Relaxed point defects in Cr3Mg2N5 (R-3m)

Each is one defect in a periodic cell, named by the atoms that it adds and removes. Nearby atoms may have rearranged, and its site needn't be the most stable one. Unless it was free, the lattice is the bulk crystal's, which may come from another functional.

One N vacancy (Cr54Mg36N89, net moment 2.3 μB), relaxed in r2SCAN:
179
Lattice="-4.4311 -7.6749 0 8.8622 0 0 13.2933 9.3804 24.1754" pbc="T T T"
Cr 0 -5.117 -0.001
Cr 2.955 -5.116 0.001
Cr 5.907 -5.116 0.001
Cr 1.478 -2.558 0
Cr 4.431 -2.56 -0.001
Cr 7.384 -2.558 0
Cr 0 0.001 0
Cr 2.955 0 -0.001
Cr 5.907 0 -0.001
N -2.954 -6.822 1.1
N 0 -6.823 1.1
N 2.954 -6.822 1.1
N -1.478 -4.264 1.099
N 1.478 -4.264 1.099
N 4.431 -4.264 1.101
N 0 -1.705 1.099
N 2.954 -1.706 1.101
N 5.908 -1.706 1.101
Mg -1.478 -5.97 2.443
Mg 1.478 -5.97 2.443
Mg 4.431 -5.97 2.444
Mg 0 -3.41 2.442
Mg 2.954 -3.411 2.445
Mg 5.908 -3.411 2.445
Mg 1.477 -0.852 2.443
Mg 4.431 -0.853 2.444
Mg 7.385 -0.852 2.443
N 0 -5.116 3.779
N 2.954 -5.118 3.785
N 5.908 -5.118 3.785
N 1.476 -2.558 3.785
N 4.431 -2.558 3.789
N 7.386 -2.558 3.785
N 2.953 0.001 3.785
N 5.909 0.001 3.785
N 8.862 0 3.784
Cr 1.474 -4.266 4.851
Cr 4.431 -4.269 4.851
Cr 7.388 -4.266 4.851
Cr 2.95 -1.703 4.851
Cr 5.913 -1.703 4.851
Cr 8.862 -1.701 4.857
Cr 4.431 0.856 4.85
Cr 7.389 0.851 4.857
Cr 10.335 0.851 4.857
N 0 -3.41 6.039
N 2.949 -3.414 6.037
N 5.914 -3.414 6.037
N 1.477 -0.852 6.042
N 7.386 -0.852 6.042
N 4.431 -0.846 6.037
N 2.954 1.705 6.039
N 5.909 1.705 6.039
N 8.862 1.705 6.042
Cr 1.475 -2.568 7.203
Cr 4.431 -2.558 7.198
Cr 7.387 -2.568 7.203
Cr 2.961 0.006 7.203
Cr 5.901 0.006 7.203
Cr 8.862 0 7.224
Cr 4.431 2.558 7.221
Cr 7.376 2.562 7.203
Cr 10.348 2.562 7.203
N 1.476 -4.264 8.296
N 7.386 -4.264 8.296
N 4.431 -4.246 8.281
N 2.969 -1.714 8.281
N 5.893 -1.714 8.281
N 8.862 -1.691 8.327
N 7.397 0.846 8.327
N 10.327 0.846 8.327
N 4.431 0.854 8.296
Mg 2.959 -3.408 9.603
Mg 5.904 -3.408 9.603
Mg 8.862 -3.41 9.62
Mg 4.431 -0.858 9.603
Mg 7.3 -0.902 9.561
Mg 10.424 -0.902 9.561
Mg 5.909 1.705 9.619
Mg 11.816 1.705 9.619
Mg 8.862 1.804 9.561
N 4.431 -2.558 10.937
N 7.408 -2.533 10.984
N 10.317 -2.533 10.984
N 5.941 0.007 10.983
N 11.783 0.007 10.983
N 7.396 2.526 10.983
N 10.329 2.526 10.983
N 13.293 2.558 10.988
Cr 4.431 0.815 12.016
Cr 5.942 3.43 12.016
Cr 11.783 3.43 12.016
Cr 2.995 -1.729 12.098
Cr 5.867 -1.729 12.098
Cr 8.862 3.458 12.098
Cr 8.862 -1.925 12.233
Cr 7.196 0.962 12.232
Cr 10.529 0.962 12.232
N 7.421 -0.832 13.098
N 10.303 -0.832 13.098
N 8.862 1.664 13.098
N 4.431 -0.854 13.211
N 5.903 1.708 13.226
N 11.821 1.708 13.226
N 7.386 4.265 13.211
N 10.338 4.265 13.211
N 13.293 4.258 13.226
Mg 8.862 0 14.511
Mg 5.89 -0.026 14.584
Mg 11.834 -0.026 14.584
Mg 7.398 2.586 14.584
Mg 10.326 2.586 14.584
Mg 13.293 2.558 14.598
Mg 8.862 5.117 14.558
Mg 11.785 5.114 14.584
Mg 14.801 5.114 14.584
N 7.389 0.851 15.861
N 10.336 0.851 15.861
N 13.293 0.851 15.884
N 8.862 3.41 15.884
N 11.815 3.412 15.884
N 14.772 3.412 15.884
N 10.34 5.97 15.884
N 13.293 5.973 15.861
N 16.247 5.97 15.884
Cr 13.293 -0.86 16.973
Cr 7.398 -0.846 16.961
Cr 10.326 -0.846 16.961
Cr 8.862 1.69 16.961
Cr 11.807 1.7 16.964
Cr 14.779 1.7 16.964
Cr 10.333 4.267 16.973
Cr 13.293 4.274 16.965
Cr 16.253 4.267 16.973
N 5.911 -0.001 18.137
N 8.862 0 18.137
N 11.813 -0.001 18.137
N 7.388 2.556 18.137
N 10.337 2.556 18.137
N 13.293 2.558 18.135
N 11.817 5.12 18.137
N 14.77 5.12 18.137
N 17.724 5.117 18.139
Cr 7.383 0.854 19.323
Cr 10.342 0.854 19.323
Cr 13.293 0.855 19.317
Cr 8.862 3.406 19.325
Cr 11.818 3.41 19.317
Cr 14.768 3.41 19.317
Cr 10.343 5.972 19.325
Cr 13.293 5.967 19.323
Cr 16.243 5.972 19.325
N 8.862 1.705 20.392
N 11.817 1.706 20.389
N 14.77 1.706 20.389
N 10.34 4.263 20.389
N 13.293 4.263 20.389
N 16.247 4.263 20.389
N 11.817 6.822 20.392
N 14.77 6.822 20.392
N 17.724 6.823 20.389
Mg 10.34 2.559 21.732
Mg 13.293 2.558 21.73
Mg 16.247 2.559 21.732
Mg 11.816 5.116 21.732
Mg 14.77 5.116 21.732
Mg 17.724 5.116 21.73
Mg 13.293 7.675 21.732
Mg 16.248 7.675 21.731
Mg 19.201 7.675 21.731
N 11.816 3.411 23.075
N 14.77 3.411 23.075
N 17.724 3.412 23.074
N 13.293 5.969 23.075
N 16.248 5.969 23.074
N 19.201 5.969 23.074
N 14.771 8.528 23.075
N 17.724 8.527 23.075
N 20.678 8.528 23.075
